Relaxed crystal structures

ScIn3S6 (P-31m), relaxed in r2SCAN+rVV10:
{"group": "P-31m", "cell": {"a": 6.418, "c": 6.12}, "sites": [["Sc", "1a", 0, 0, 0], ["In", "1b", 0, 0, 0.5], ["In", "2d", "1/3", "2/3", 0.5], ["S", "6k", 0.3301, 0, 0.2514]]}

ScIn3S6 (I41md), relaxed in r2SCAN+rVV10:
{"group": "I4_1md", "cell": {"a": 7.617, "c": 32.265}, "sites": [["In", "8b", 0, 0.2505, 0], ["In", "4a", 0, 0, 0.2038], ["In", "4a", 0, 0, 0.5458], ["Sc", "8b", 0, 0.2696, 0.3314], ["In", "8b", 0, 0.2305, 0.6669], ["S", "8b", 0, 0.2559, 0.251], ["S", "8b", 0, 0.2424, 0.7489], ["S", "8b", 0, 0.2334, 0.0792], ["S", "8b", 0, 0.2577, 0.9209], ["S", "8b", 0, 0.2287, 0.412], ["S", "8b", 0, 0.2744, 0.5858]]}

ScIn3S6 (C2/m), relaxed in r2SCAN+rVV10:
{"group": "C2/m", "cell": {"a": 6.503, "b": 11.297, "c": 6.404, "beta": 109.96}, "sites": [["Sc", "2b", 0, 0.5, 0], ["In", "2c", 0, 0, 0.5], ["In", "4h", 0, 0.6612, 0.5], ["S", "4i", 0.2548, 0, 0.2408], ["S", "8j", 0.2458, 0.3378, 0.2592]]}

ScIn3S6 (C2/c), relaxed in r2SCAN+rVV10:
{"group": "C2/c", "cell": {"a": 10.748, "b": 10.8, "c": 16.987, "beta": 108.93}, "sites": [["In", "4a", 0, 0, 0], ["In", "4c", 0.25, 0.25, 0], ["In", "8f", 0.6708, 0.875, 0.5911], ["Sc", "8f", 0.676, 0.0139, 0.335], ["In", "8f", 0.4046, 0.7387, 0.3326], ["S", "8f", 0.7498, 0.0025, 0.4965], ["S", "8f", 0.4938, 0.7451, 0.4969], ["S", "8f", 0.9134, 0.9968, 0.8415], ["S", "8f", 0.6723, 0.754, 0.8411], ["S", "8f", 0.5763, 0.9911, 0.1744], ["S", "8f", 0.3479, 0.765, 0.1719]]}

ScIn3S6 (I-4m2), relaxed in r2SCAN+rVV10:
{"group": "I-4m2", "cell": {"a": 7.62, "c": 32.208}, "sites": [["In", "8i", 0.2506, 0, 0.1238], ["In", "4f", 0, 0.5, 0.0785], ["In", "4e", 0, 0, 0.3304], ["In", "8i", 0.2301, 0, 0.7928], ["Sc", "8i", 0.2686, 0, 0.4585], ["S", "8i", 0.2418, 0, 0.875], ["S", "8i", 0.256, 0, 0.3774], ["S", "8i", 0.2671, 0, 0.0446], ["S", "8i", 0.2423, 0, 0.2031], ["S", "8i", 0.2722, 0, 0.7114], ["S", "8i", 0.2261, 0, 0.5383]]}

ScIn3S6 (P21/m), relaxed in r2SCAN+rVV10:
{"group": "P2_1/m", "cell": {"a": 7.527, "b": 7.499, "c": 32.494, "beta": 90.3}, "sites": [["Sc", "2a", 0, 0, 0], ["Sc", "2e", 0.2511, 0.25, 0.0733], ["Sc", "2e", 0.7526, 0.25, 0.0759], ["Sc", "2e", 0.2455, 0.75, 0.0799], ["In", "4f", 0.5075, 0.9866, 0.1591], ["In", "2e", 0.0112, 0.25, 0.1987], ["In", "2e", 0.2492, 0.75, 0.2471], ["In", "2e", 0.7476, 0.75, 0.2455], ["In", "2e", 0.4937, 0.25, 0.2906], ["In", "4f", -0.0015, 0.9817, 0.3291], ["In", "2e", 0.266, 0.25, 0.4164], ["In", "2e", 0.7285, 0.25, 0.4156], ["In", "2e", -0.0003, 0.75, 0.4537], ["In", "2d", 0.5, 0, 0.5], ["S", "2e", 0.2295, 0.25, -0.001], ["S", "2e", 0.758, 0.25, -0.0013], ["S", "4f", 0.0081, 0.0078, 0.0796], ["S", "4f", 0.4954, 0.0043, 0.08], ["S", "2e", 0.2563, 0.75, 0.1621], ["S", "2e", 0.746, 0.75, 0.1675], ["S", "2e", 0.2771, 0.25, 0.1569], ["S", "2e", 0.7399, 0.25, 0.1565], ["S", "4f", 0.002, 0.9944, 0.2471], ["S", "4f", 0.4955, 0.994, 0.2425], ["S", "2e", 0.2445, 0.75, 0.326], ["S", "2e", 0.7533, 0.75, 0.3242], ["S", "2e", 0.2282, 0.25, 0.3348], ["S", "2e", 0.7654, 0.25, 0.3338], ["S", "4f", -0.0028, 0.0201, 0.4105], ["S", "4f", 0.4977, 0.0043, 0.421], ["S", "2e", 0.2533, 0.75, 0.5021], ["S", "2e", 0.747, 0.75, 0.5018]]}

ScIn3S6 (Pmm2), relaxed in r2SCAN+rVV10:
{"group": "Pmm2", "cell": {"a": 7.608, "b": 7.604, "c": 32.307}, "sites": [["In", "2g", 0, 0.2503, 0], ["In", "1d", 0.5, 0.5, 0.0462], ["In", "2e", 0.2315, 0, 0.083], ["Sc", "2h", 0.5, 0.2712, 0.1685], ["In", "1a", 0, 0, 0.2041], ["Sc", "2f", 0.249, 0.5, 0.2491], ["In", "1c", 0.5, 0, 0.2935], ["Sc", "2g", 0, 0.2704, 0.3301], ["Sc", "2e", 0.2686, 0, 0.4129], ["In", "1b", 0, 0.5, 0.4495], ["In", "2h", 0.5, 0.2497, 0.495], ["In", "1a", 0, 0, 0.5406], ["In", "2f", 0.2696, 0.5, 0.5782], ["In", "2g", 0, 0.2309, 0.6641], ["In", "1d", 0.5, 0.5, 0.7014], ["In", "2e", 0.2499, 0, 0.7474], ["In", "1b", 0, 0.5, 0.7933], ["In", "2h", 0.5, 0.2312, 0.8306], ["In", "2f", 0.2311, 0.5, 0.9168], ["In", "1c", 0.5, 0, 0.9541], ["S", "2e", 0.2438, 0, 0.001], ["S", "2f", 0.2444, 0.5, 0.9989], ["S", "2g", 0, 0.2418, 0.079], ["S", "2h", 0.5, 0.228, 0.0882], ["S", "2f", 0.2674, 0.5, 0.1709], ["S", "2e", 0.2745, 0, 0.1647], ["S", "2g", 0, 0.2638, 0.2499], ["S", "2h", 0.5, 0.2643, 0.2483], ["S", "2f", 0.2324, 0.5, 0.3271], ["S", "2e", 0.2257, 0, 0.333], ["S", "2g", 0, 0.2253, 0.4097], ["S", "2h", 0.5, 0.2336, 0.4159], ["S", "2f", 0.2577, 0.5, 0.4963], ["S", "2e", 0.2561, 0, 0.4937], ["S", "2h", 0.5, 0.2573, 0.5741], ["S", "2g", 0, 0.2715, 0.5826], ["S", "2e", 0.2421, 0, 0.6684], ["S", "2f", 0.2282, 0.5, 0.6594], ["S", "2h", 0.5, 0.2441, 0.7485], ["S", "2g", 0, 0.2442, 0.7461], ["S", "2e", 0.258, 0, 0.8263], ["S", "2f", 0.2716, 0.5, 0.8354], ["S", "2h", 0.5, 0.2716, 0.912], ["S", "2g", 0, 0.2581, 0.921]]}

ScIn3S6 (P21/m), relaxed in r2SCAN+rVV10:
{"group": "P2_1/m", "cell": {"a": 16.254, "b": 3.9, "c": 7.496, "beta": 102.94}, "sites": [["In", "2e", 0.8383, 0.75, 0.8102], ["In", "2e", 0.3374, 0.25, 0.7968], ["Sc", "2e", 0.085, 0.75, 0.6767], ["In", "2e", 0.5889, 0.25, 0.6939], ["S", "2e", 0.9307, 0.75, 0.1125], ["S", "2e", 0.4341, 0.25, 0.1025], ["S", "2e", 0.2507, 0.75, 0.2975], ["S", "2e", 0.7543, 0.25, 0.2094], ["S", "2e", 0.5792, 0.75, 0.4421], ["S", "2e", 0.0786, 0.25, 0.4383]]}

ScIn3S6 (R32), relaxed in r2SCAN+rVV10:
{"group": "R32", "cell": {"a": 6.548, "c": 140.82}, "sites": [["Sc", "6c", 0, 0, 0.012], ["In", "6c", 0, 0, 0.0486], ["In", "6c", 0, 0, 0.075], ["In", "6c", 0, 0, 0.1116], ["In", "6c", 0, 0, 0.1378], ["In", "6c", 0, 0, 0.1745], ["In", "6c", 0, 0, 0.2008], ["In", "6c", 0, 0, 0.2375], ["In", "6c", 0, 0, 0.2638], ["Sc", "6c", 0, 0, 0.301], ["Sc", "6c", 0, 0, 0.3249], ["Sc", "6c", 0, 0, 0.3624], ["In", "6c", 0, 0, 0.3874], ["In", "6c", 0, 0, 0.424], ["In", "6c", 0, 0, 0.4502], ["In", "6c", 0, 0, 0.4869], ["S", "9d", 0.6928, 0, 0], ["S", "18f", 0.2985, -0.001, 0.0618], ["S", "18f", 0.7002, 0, 0.1247], ["S", "18f", 0.2998, 0, 0.1876], ["S", "18f", 0.7004, -0.0004, 0.2506], ["S", "18f", 0.3083, 0.0008, 0.3129], ["S", "18f", 0.6899, -0.0096, 0.3743], ["S", "18f", 0.2999, 0.0001, 0.4371], ["S", "9e", 0.7002, 0, 0.5]]}

ScIn3S6 (P3m1), relaxed in r2SCAN+rVV10:
{"group": "P3m1", "cell": {"a": 7.58, "c": 18.798}, "sites": [["In", "1a", 0, 0, 0], ["Sc", "1c", "2/3", "1/3", 0.3192], ["In", "1b", "1/3", "2/3", 0.6766], ["Sc", "3d", 0.826, 0.174, 0.1714], ["In", "3d", 0.5002, 0.4998, 0.4973], ["In", "3d", 0.1744, 0.8256, 0.826], ["In", "1a", 0, 0, 0.3692], ["In", "1a", 0, 0, 0.6268], ["In", "1c", "2/3", "1/3", 0.9546], ["In", "1b", "1/3", "2/3", 0.0462], ["S", "1a", 0, 0, 0.2371], ["S", "1a", 0, 0, 0.7592], ["S", "1c", "2/3", "1/3", 0.5666], ["S", "1c", "2/3", "1/3", 0.0868], ["S", "1b", "1/3", "2/3", 0.9148], ["S", "1b", "1/3", "2/3", 0.4283], ["S", "3d", 0.8225, 0.1775, 0.4109], ["S", "3d", 0.1769, 0.8231, 0.5831], ["S", "3d", 0.4972, 0.5028, 0.7531], ["S", "3d", 0.8459, 0.1541, 0.9125], ["S", "3d", 0.1545, 0.8455, 0.0878], ["S", "3d", 0.5092, 0.4908, 0.2427]]}

In2S3 (P-3m1), relaxed in r2SCAN+rVV10:
{"group": "P-3m1", "cell": {"a": 7.608, "c": 18.866}, "sites": [["In", "1a", 0, 0, 0], ["In", "2c", 0, 0, 0.3716], ["In", "2d", "1/3", "2/3", 0.0467], ["In", "2d", "1/3", "2/3", 0.6783], ["In", "3f", 0.5, 0, 0.5], ["In", "6i", 0.1742, 0.8258, 0.8269], ["S", "2c", 0, 0, 0.2399], ["S", "2d", "1/3", "2/3", 0.4314], ["S", "2d", "1/3", "2/3", 0.9156], ["S", "6i", 0.1537, 0.8463, 0.0876], ["S", "6i", 0.1768, 0.8232, 0.5852], ["S", "6i", 0.4966, 0.5034, 0.7545]]}

ScIn3S6 (P3m1), relaxed in r2SCAN+rVV10:
{"group": "P3m1", "cell": {"a": 7.582, "c": 37.468}, "sites": [["Sc", "1a", 0, 0, 0], ["Sc", "1c", "2/3", "1/3", 0.158], ["In", "1b", "1/3", "2/3", 0.3327], ["Sc", "3d", 0.8255, 0.1745, 0.0834], ["Sc", "3d", 0.5002, 0.4998, 0.2444], ["In", "3d", 0.1741, 0.8259, 0.4073], ["In", "1a", 0, 0, 0.1822], ["In", "1a", 0, 0, 0.3071], ["In", "1c", "2/3", "1/3", 0.4713], ["In", "1b", "1/3", "2/3", 0.0213], ["S", "1a", 0, 0, 0.1162], ["S", "1a", 0, 0, 0.3735], ["S", "1c", "2/3", "1/3", 0.2783], ["S", "1c", "2/3", "1/3", 0.0412], ["S", "1b", "1/3", "2/3", 0.4521], ["S", "1b", "1/3", "2/3", 0.2107], ["S", "3d", 0.8228, 0.1772, 0.2037], ["S", "3d", 0.1772, 0.8228, 0.2854], ["S", "3d", 0.4973, 0.5027, 0.3709], ["S", "3d", 0.8464, 0.1536, 0.4505], ["S", "3d", 0.1544, 0.8456, 0.0415], ["S", "3d", 0.5095, 0.4905, 0.1193], ["In", "1a", 0, 0, 0.4947], ["In", "1c", "2/3", "1/3", 0.657], ["In", "1b", "1/3", "2/3", 0.837], ["In", "3d", 0.8258, 0.1742, 0.5821], ["In", "3d", 0.5, 0.5, 0.747], ["In", "3d", 0.1738, 0.8262, 0.9117], ["In", "1a", 0, 0, 0.6821], ["In", "1a", 0, 0, 0.8117], ["In", "1c", "2/3", "1/3", 0.9745], ["In", "1b", "1/3", "2/3", 0.5181], ["S", "1a", 0, 0, 0.6158], ["S", "1a", 0, 0, 0.8782], ["S", "1c", "2/3", "1/3", 0.7817], ["S", "1c", "2/3", "1/3", 0.5373], ["S", "1b", "1/3", "2/3", 0.9557], ["S", "1b", "1/3", "2/3", 0.7123], ["S", "3d", 0.8231, 0.1769, 0.704], ["S", "3d", 0.177, 0.823, 0.79], ["S", "3d", 0.4974, 0.5026, 0.8753], ["S", "3d", 0.8474, 0.1526, 0.9558], ["S", "3d", 0.1537, 0.8463, 0.5389], ["S", "3d", 0.5028, 0.4972, 0.6186]]}

ScIn3S6 (P-4m2), relaxed in r2SCAN+rVV10:
{"group": "P-4m2", "cell": {"a": 7.592, "c": 32.399}, "sites": [["Sc", "4j", 0.2503, 0, 0.1222], ["Sc", "4k", 0.2305, 0.5, 0.9586], ["In", "2e", 0, 0, 0.3277], ["In", "2f", 0.5, 0.5, 0.1675], ["In", "2g", 0, 0.5, 0.0776], ["In", "2g", 0, 0.5, 0.4197], ["In", "4j", 0.2283, 0, 0.7948], ["In", "4j", 0.2688, 0, 0.4569], ["In", "4k", 0.2499, 0.5, 0.6263], ["In", "4k", 0.2691, 0.5, 0.2907], ["S", "4j", 0.2287, 0, 0.5382], ["S", "4j", 0.2365, 0, 0.8772], ["S", "4j", 0.243, 0, 0.2012], ["S", "4j", 0.2555, 0, 0.375], ["S", "4j", 0.2678, 0, 0.0445], ["S", "4j", 0.2727, 0, 0.714], ["S", "4k", 0.2276, 0.5, 0.209], ["S", "4k", 0.2372, 0.5, 0.8783], ["S", "4k", 0.2424, 0.5, 0.5474], ["S", "4k", 0.2558, 0.5, 0.3725], ["S", "4k", 0.2575, 0.5, 0.7052], ["S", "4k", 0.2751, 0.5, 0.0382]]}
